Relaxed structures: Pm-3m TiRu(110) on P-62m SrAs(10-10)

4 cells of TiRu(110) on 1 of SrAs(10-10), with [001] along [0001]; the film is strained by +1.9% and −4.6% in the plane and +2.3% along its normal. The learned potential PET-MAD placed the film on the substrate, for up to three pairs of terminations. DFT then relaxed up to 6 Å on each side of the interface, with the rest of the substrate held and the rest of the film rigid, and the same atoms of each slab alone.

The slab of P-62m SrAs(10-10) alone (24 As and 24 Sr atoms), relaxed in r2SCAN+rVV10:
48
Lattice="6.2422 0 0 0 8.2628 0 0 0 40.32" pbc="T T F"
As 1.247 0.028 7.146
As 4.988 0.028 7.14
Sr 3.122 2.33 7.053
Sr 0.001 5.605 7.282
As 1.867 4.143 9.339
As 4.378 4.144 9.337
Sr 3.121 7.087 9.433
Sr 6.239 1.588 9.493
Sr 0 5.413 11.646
As 1.277 0 11.811
As 4.966 0 11.811
Sr 3.121 2.665 11.966
Sr 3.121 6.796 14.041
As 1.277 4.131 14.196
As 4.966 4.131 14.196
Sr 0 1.282 14.361
As 1.875 0 16.581
As 4.367 0 16.581
Sr 3.121 2.934 16.581
Sr 0 5.699 16.581
Sr 0 1.282 18.802
As 1.277 4.131 18.966
As 4.966 4.131 18.966
Sr 3.121 6.796 19.122
Sr 3.121 2.665 21.196
As 1.277 0 21.352
As 4.966 0 21.352
Sr 0 5.413 21.517
Sr 0 1.568 23.737
As 1.875 4.131 23.737
As 4.367 4.131 23.737
Sr 3.121 7.065 23.737
Sr 0 5.413 25.957
As 1.277 0 26.122
As 4.966 0 26.122
Sr 3.121 2.665 26.278
Sr 3.121 6.796 28.352
As 1.277 4.131 28.508
As 4.966 4.131 28.508
Sr 0 1.282 28.672
Sr 3.121 2.978 30.922
Sr -0.001 5.685 30.863
As 1.87 0.006 30.964
As 4.371 0.006 30.964
Sr 0 1.505 33.003
As 1.261 4.163 33.229
As 4.981 4.163 33.232
Sr 3.121 6.466 33.268

The strained slab of Pm-3m TiRu(110) alone (24 Ru and 24 Ti atoms), relaxed in r2SCAN+rVV10:
48
Lattice="6.2422 0 0 0 8.2628 0 0 0 25.6" pbc="T T F"
Ti 0.033 3.12 7.218
Ti 3.154 3.12 7.218
Ti 0.033 7.251 7.218
Ti 3.154 7.251 7.218
Ru 1.594 1.055 7.433
Ru 4.715 1.055 7.433
Ru 1.594 5.186 7.433
Ru 4.715 5.186 7.433
Ti 0.033 1.054 9.457
Ti 3.154 1.054 9.457
Ru 1.593 3.12 9.519
Ru 4.714 3.12 9.519
Ti 0.033 5.186 9.457
Ti 3.154 5.186 9.457
Ru 1.593 7.251 9.519
Ru 4.714 7.251 9.519
Ru 1.593 1.054 11.707
Ru 4.714 1.054 11.707
Ti 0.033 3.12 11.687
Ti 3.154 3.12 11.687
Ru 1.593 5.186 11.707
Ru 4.714 5.186 11.707
Ti 0.033 7.251 11.687
Ti 3.154 7.251 11.687
Ti 0.031 1.054 13.904
Ti 3.152 1.054 13.904
Ru 1.594 3.12 13.885
Ru 4.715 3.12 13.885
Ti 0.031 5.186 13.904
Ti 3.152 5.186 13.904
Ru 1.594 7.251 13.885
Ru 4.715 7.251 13.885
Ru 1.594 1.054 16.087
Ru 4.715 1.054 16.087
Ru 1.594 5.185 16.087
Ru 4.715 5.185 16.087
Ti 0.037 3.12 16.151
Ti 3.158 3.12 16.151
Ti 0.037 7.252 16.151
Ti 3.158 7.252 16.151
Ru 1.601 3.12 18.181
Ru 4.723 3.12 18.181
Ru 1.601 7.251 18.181
Ru 4.723 7.251 18.181
Ti 0.038 1.056 18.348
Ti 3.159 1.056 18.348
Ti 0.038 5.188 18.348
Ti 3.159 5.188 18.348
